Relaxed structures from a DFT study of the fcc Al(111) / Si-terminated fluorite NiSi2(111) junction

They can include metastable forms and reference structures, such as a clean host or a free molecule. Learned potentials proposed many of the starting structures, and made any amorphous part.

One of the parted halves (65 Al atoms), relaxed in r2SCAN with the first 26 atoms held:
65
Lattice="10.1304 0 0 -5.0652 8.7732 0 0 0 36" pbc="T T F"
Al 5.844 0.225 6.5
Al 3.117 0.9 6.5
Al 0.39 1.575 6.5
Al 7.793 2.25 6.5
Al 5.065 2.924 6.5
Al 2.338 3.599 6.5
Al -0.39 4.274 6.5
Al 7.013 4.949 6.5
Al 4.286 5.624 6.5
Al 1.559 6.299 6.5
Al -1.169 6.974 6.5
Al -3.896 7.648 6.5
Al 3.507 8.323 6.5
Al 1.559 0.45 8.815
Al 8.962 1.125 8.815
Al 6.234 1.8 8.815
Al 3.507 2.475 8.815
Al 0.779 3.149 8.815
Al -1.948 3.824 8.815
Al 5.455 4.499 8.815
Al 2.727 5.174 8.815
Al 0 5.849 8.815
Al -2.727 6.524 8.815
Al 4.676 7.199 8.815
Al 1.948 7.873 8.815
Al -0.779 8.548 8.815
Al 0.01 0.005 11.14
Al 7.413 0.68 11.139
Al 4.686 1.354 11.14
Al 1.958 2.029 11.139
Al -0.769 2.704 11.14
Al 6.633 3.379 11.139
Al 3.906 4.054 11.14
Al 1.179 4.729 11.14
Al -1.548 5.404 11.14
Al 5.854 6.078 11.139
Al 3.127 6.753 11.14
Al 0.399 7.428 11.14
Al -2.328 8.103 11.139
Al 5.864 0.235 13.467
Al 3.136 0.91 13.466
Al 0.409 1.585 13.467
Al 7.812 2.259 13.467
Al 5.084 2.935 13.467
Al 2.357 3.609 13.467
Al -0.371 4.284 13.467
Al 7.033 4.959 13.466
Al 4.305 5.634 13.467
Al 1.577 6.309 13.466
Al -1.15 6.984 13.467
Al -3.877 7.659 13.467
Al 3.526 8.334 13.467
Al 1.582 0.467 15.824
Al 8.985 1.142 15.825
Al 6.257 1.817 15.825
Al 3.531 2.492 15.824
Al 0.803 3.167 15.824
Al -1.924 3.842 15.824
Al 5.478 4.517 15.823
Al 2.751 5.191 15.823
Al 0.023 5.867 15.824
Al -2.704 6.541 15.824
Al 4.699 7.216 15.824
Al 1.971 7.891 15.824
Al -0.756 8.566 15.824

One of the parted halves (28 Ni and 56 Si atoms), relaxed in r2SCAN with the first 42 atoms held:
84
Lattice="10.1304 0 0 -5.0652 8.7732 0 0 0 36" pbc="T T F"
Si 1.56 0.441 24.061
Si 8.072 1.694 24.061
Si 4.454 2.947 24.061
Si 0.836 4.2 24.061
Si -2.782 5.454 24.061
Si 3.73 6.707 24.061
Si 0.112 7.96 24.061
Ni 9.519 0.023 24.829
Ni 5.901 1.276 24.829
Ni 2.283 2.529 24.829
Ni -1.335 3.783 24.829
Ni 5.178 5.036 24.829
Ni 1.56 6.289 24.829
Ni -2.058 7.543 24.829
Si 3.73 0.858 25.597
Si 0.112 2.112 25.597
Si 6.625 3.365 25.597
Si 3.007 4.618 25.597
Si -0.611 5.872 25.597
Si 5.901 7.125 25.597
Si 2.283 8.378 25.597
Si 9.519 0.023 27.16
Si 5.901 1.276 27.16
Si 2.283 2.529 27.16
Si -1.335 3.783 27.16
Si 5.178 5.036 27.16
Si 1.56 6.289 27.16
Si -2.058 7.543 27.16
Ni 3.73 0.858 27.928
Ni 0.112 2.112 27.928
Ni 6.625 3.365 27.928
Ni 3.007 4.618 27.928
Ni -0.611 5.872 27.928
Ni 5.901 7.125 27.928
Ni 2.283 8.378 27.928
Si 1.56 0.441 28.696
Si 8.072 1.694 28.696
Si 4.454 2.947 28.696
Si 0.836 4.2 28.696
Si -2.782 5.454 28.696
Si 3.73 6.707 28.696
Si 0.112 7.96 28.696
Si 9.508 0.023 17.974
Si 5.891 1.276 17.973
Si 2.273 2.529 17.973
Si -1.345 3.782 17.973
Si 5.167 5.036 17.973
Si 1.549 6.289 17.973
Si -2.069 7.543 17.973
Ni 3.721 0.858 18.674
Ni 0.103 2.111 18.674
Ni 6.615 3.365 18.674
Ni 2.997 4.618 18.674
Ni -0.621 5.871 18.674
Ni 5.892 7.125 18.674
Ni 2.274 8.378 18.674
Si 1.551 0.44 19.364
Si 8.063 1.693 19.365
Si 4.445 2.947 19.364
Si 0.827 4.2 19.365
Si -2.791 5.453 19.365
Si 3.721 6.706 19.364
Si 0.103 7.96 19.365
Si 3.722 0.858 20.956
Si 0.104 2.112 20.956
Si 6.617 3.365 20.956
Si 2.999 4.618 20.956
Si -0.619 5.871 20.956
Si 5.893 7.125 20.956
Si 2.275 8.378 20.956
Ni 1.552 0.44 21.73
Ni 8.065 1.694 21.73
Ni 4.447 2.947 21.73
Ni 0.829 4.201 21.73
Ni -2.789 5.454 21.73
Ni 3.723 6.707 21.73
Ni 0.105 7.96 21.73
Si 9.513 0.021 22.502
Si 5.895 1.275 22.502
Si 2.277 2.528 22.502
Si -1.342 3.782 22.502
Si 5.171 5.035 22.502
Si 1.553 6.288 22.502
Si -2.065 7.542 22.502
